Relaxed crystal structures

Zr4C3N (R-3m), relaxed in OFR2:
{"group": "R-3m", "cell": {"a": 3.307, "c": 32.299}, "sites": [["Zr", "6c", 0, 0, 0.1244], ["Zr", "6c", 0, 0, 0.3747], ["C", "3a", 0, 0, 0], ["C", "6c", 0, 0, 0.2483], ["N", "3b", 0, 0, 0.5]]}
